Relaxed surfaces of BaY2Te4 (Pnma)

Miller indices refer to the conventional cell with roughly a = 13.7 Å, b = 4.5 Å, c = 16.3 Å. A slab's termination, or an adsorbate's site, needn't be the most stable one. Unless it was free, the lattice is the bulk crystal's, which may come from another functional.

A (100) slab (4 Ba, 16 Te and 8 Y atoms), relaxed in r2SCAN:
28
Lattice="4.4839 0 0 0 16.2794 0 0 0 29.2842" pbc="T T F"
Te 1.121 2.737 8.415
Ba 3.363 5.262 8.422
Te 1.121 7.741 9.374
Te 3.363 15.05 9.788
Y 3.363 1.688 10.33
Y 3.363 9.672 10.382
Te 1.121 11.588 10.812
Te 3.363 4.624 11.709
Y 1.121 14.568 11.76
Te 1.121 1.273 12.435
Y 1.121 6.512 12.478
Te 3.363 8.556 13.088
Te 3.363 13.693 13.904
Ba 1.121 10.97 14.488
Ba 3.363 2.83 14.796
Te 1.121 5.554 15.38
Te 1.121 0.417 16.196
Te 3.363 9.413 16.849
Y 3.363 14.652 16.807
Y 3.363 6.428 17.524
Te 1.121 12.764 17.575
Te 3.363 3.448 18.472
Y 1.121 1.532 18.902
Y 1.121 9.828 18.954
Te 1.121 6.911 19.496
Te 3.363 15.88 19.91
Te 3.363 10.877 20.87
Ba 1.121 13.402 20.862

A (001) slab (4 Ba, 16 Te and 8 Y atoms), relaxed in r2SCAN:
28
Lattice="4.4839 0 0 0 13.7996 0 0 0 30.9631" pbc="T T F"
Te 1.121 6.891 7.977
Te 3.363 2.878 8.721
Ba 1.121 10.009 9.236
Y 1.121 1.174 9.695
Y 3.363 5.843 9.691
Te 3.363 12.692 9.794
Te 3.363 8.582 11.253
Te 1.121 5.095 11.878
Te 1.121 1.149 12.659
Y 3.363 12.828 12.998
Y 1.121 7.814 13.197
Te 1.121 10.904 13.971
Ba 3.363 3.594 14.128
Te 3.363 7.149 15.128
Te 3.363 0.25 15.835
Ba 3.363 10.494 16.835
Te 1.121 4.004 16.992
Y 1.121 0.914 17.766
Y 3.363 5.929 17.965
Te 1.121 8.049 18.304
Te 1.121 11.994 19.085
Te 3.363 1.682 19.71
Te 3.363 5.792 21.169
Y 1.121 8.074 21.268
Y 3.363 12.743 21.272
Ba 1.121 3.11 21.727
Te 3.363 9.778 22.242
Te 1.121 13.791 22.986

A (101) slab (4 Ba, 16 Te and 8 Y atoms), relaxed in r2SCAN with the first 13 atoms held:
28
Lattice="4.4839 0 0 0 21.3413 0 0 0 27.473" pbc="T T F"
Te 3.363 15.128 11.591
Te 1.121 18.631 11.9
Te 3.363 10.032 12.195
Y 3.363 4.321 12.285
Ba 3.363 21.313 12.717
Te 1.121 6.075 13.499
Y 1.121 16.038 13.519
Te 1.121 13.101 14.444
Te 3.363 2.928 15.032
Y 3.363 11.139 15.131
Te 1.121 20.574 15.371
Te 3.363 16.697 15.591
Te 1.121 9.181 15.984
Te 1.121 16.54 8.167
Y 3.363 17.481 9.794
Te 3.363 6.479 9.945
Ba 1.121 12.615 11.096
Y 1.121 7.913 11.273
Te 1.121 2.434 11.398
Ba 3.363 6.48 16.159
Y 1.121 1.696 16.848
Y 3.363 19.429 17.412
Ba 1.121 15.001 17.636
Te 3.363 12.178 18.157
Te 3.363 0.909 18.684
Y 1.121 9.976 18.804
Te 1.121 18.113 18.929
Te 3.363 8.093 19.384

A (201) slab (8 Ba, 32 Te and 16 Y atoms), relaxed in r2SCAN with the first 31 atoms held:
56
Lattice="4.4839 0 0 0 35.3625 0 0 0 32.096" pbc="T T F"
Y 3.363 33.474 12.283
Y 1.121 1.888 13.137
Te 1.121 19.307 13.379
Te 1.121 31.979 13.726
Ba 3.363 6.367 13.93
Y 3.363 11.193 14.233
Te 1.121 13.27 14.162
Y 1.121 16.35 14.153
Te 1.121 24.352 14.319
Te 3.363 28.518 14.253
Te 3.363 0.245 14.502
Te 1.121 9.07 14.465
Ba 3.363 21.624 14.957
Te 1.121 4.011 15.446
Y 3.363 25.906 15.84
Y 1.121 29.831 15.934
Te 3.363 16.363 16.327
Ba 1.121 34.112 16.816
Te 3.363 11.304 17.309
Te 1.121 20.129 17.271
Y 1.121 9.18 17.54
Te 1.121 27.218 17.52
Te 3.363 31.384 17.454
Y 3.363 4.024 17.62
Te 3.363 7.104 17.611
Ba 1.121 14.007 17.843
Te 3.363 23.757 18.047
Te 3.363 1.066 18.394
Y 3.363 18.486 18.636
Y 1.121 22.262 19.49
Te 1.121 4.319 19.732
Te 3.363 8.339 7.94
Te 1.121 4.021 7.958
Ba 3.363 1.611 8.946
Te 1.121 17.612 9.345
Y 3.363 5.639 9.354
Y 1.121 9.308 9.723
Ba 1.121 14.023 10.542
Te 1.121 34.984 10.68
Te 3.363 11.223 10.92
Y 3.363 18.466 11.129
Te 1.121 6.778 11.214
Te 3.363 3.446 11.72
Te 3.363 15.741 12.209
Te 1.121 16.718 19.764
Ba 3.363 26.864 20.065
Te 1.121 33.638 20.375
Y 1.121 1.47 20.524
Y 3.363 31.607 20.515
Te 1.121 29.508 20.592
Te 3.363 20.769 20.838
Te 3.363 1.223 22.682
Y 1.121 29.255 23.517
Te 3.363 27.301 23.597
Ba 1.121 34.208 23.666
Te 3.363 31.533 23.765
